Relaxed structures from a DFT study of gaseous Ge(OAc)2; name: bis(acetato)germanium

They can include metastable forms and fragments. An ion may have rearranged or come apart. Learned potentials proposed many of the starting structures.

The neutral form of Ge(OAc)2 (4 C, 1 Ge, 6 H and 4 O atoms, singlet), relaxed in ωB97X-D3(BJ):
15
pbc="F F F"
Ge -0.359 -0.209 1.868
O 0.895 0.901 0.844
C 0.052 1.858 0.614
C 0.524 3.08 -0.117
O -1.12 1.704 1.017
H 1.411 3.49 0.387
H -0.274 3.83 -0.166
H 0.826 2.788 -1.135
O 0.739 -1.929 0.967
C -0.198 -1.944 0.141
C -0.318 -2.959 -0.957
O -1.106 -1.025 0.248
H -1.318 -3.414 -0.931
H 0.459 -3.726 -0.857
H -0.212 -2.445 -1.924

The cation of Ge(OAc)2 (4 C, 1 Ge, 6 H and 4 O atoms, charge +1, doublet), relaxed in ωB97X-D3(BJ):
15
pbc="F F F"
Ge -0.245 -0.16 1.386
O 1.024 0.986 0.595
C 0.168 1.967 0.573
C 0.513 3.298 0.026
O -0.971 1.658 1.052
H 1.408 3.672 0.548
H -0.327 3.992 0.139
H 0.778 3.18 -1.036
O 0.622 -1.884 0.923
C -0.279 -2.038 0.035
C -0.364 -3.201 -0.876
O -1.13 -1.054 -0.016
H -1.386 -3.609 -0.838
H 0.378 -3.96 -0.605
H -0.189 -2.845 -1.904

The anion of Ge(OAc)2 (4 C, 1 Ge, 6 H and 4 O atoms, charge -1, doublet), relaxed in ωB97X-D3(BJ):
15
pbc="F F F"
Ge 0.103 0.538 2.174
O 0.149 2.185 1.167
C -0.546 2.577 0.127
C -1.511 1.564 -0.474
O -0.432 3.695 -0.36
H -0.932 0.776 -0.977
H -2.175 2.063 -1.193
H -2.094 1.069 0.319
O 0.633 -2.4 1.659
C 0.809 -1.73 0.647
C 1.256 -2.367 -0.665
O 0.645 -0.442 0.558
H 0.509 -2.163 -1.449
H 1.382 -3.451 -0.542
H 2.204 -1.913 -0.99

The neutral form of Ge(OAc) (2 C, 1 Ge, 3 H and 2 O atoms, doublet), relaxed in ωB97X-D3(BJ):
8
pbc="F F F"
Ge 1.052 -2.432 0.967
O -0.414 -1.013 1.073
C 0.167 -0.344 0.16
C -0.402 0.931 -0.368
O 1.247 -0.838 -0.296
H -0.999 1.421 0.399
H -1.05 0.693 -1.216
H 0.399 1.582 -0.718

The cation of Ge(OAc) (2 C, 1 Ge, 3 H and 2 O atoms, charge +1, singlet), relaxed in ωB97X-D3(BJ):
8
pbc="F F F"
Ge -0.197 -2.322 -1.401
O -1.147 -0.99 -0.371
C -0.047 -0.337 -0.211
C 0.065 0.916 0.548
O 0.96 -0.911 -0.786
H -0.918 1.285 0.832
H 0.669 0.714 1.44
H 0.614 1.646 -0.052

The anion of Ge(OAc) (2 C, 1 Ge, 3 H and 2 O atoms, charge -1, triplet), relaxed in ωB97X-D3(BJ):
8
pbc="F F F"
Ge 1.573 0.501 -2.048
O 0.466 -0.879 -1.202
C -0.245 -0.825 -0.116
C -0.233 0.497 0.639
O -0.903 -1.77 0.304
H -0.858 0.42 1.529
H 0.793 0.759 0.91
H -0.593 1.296 -0.014
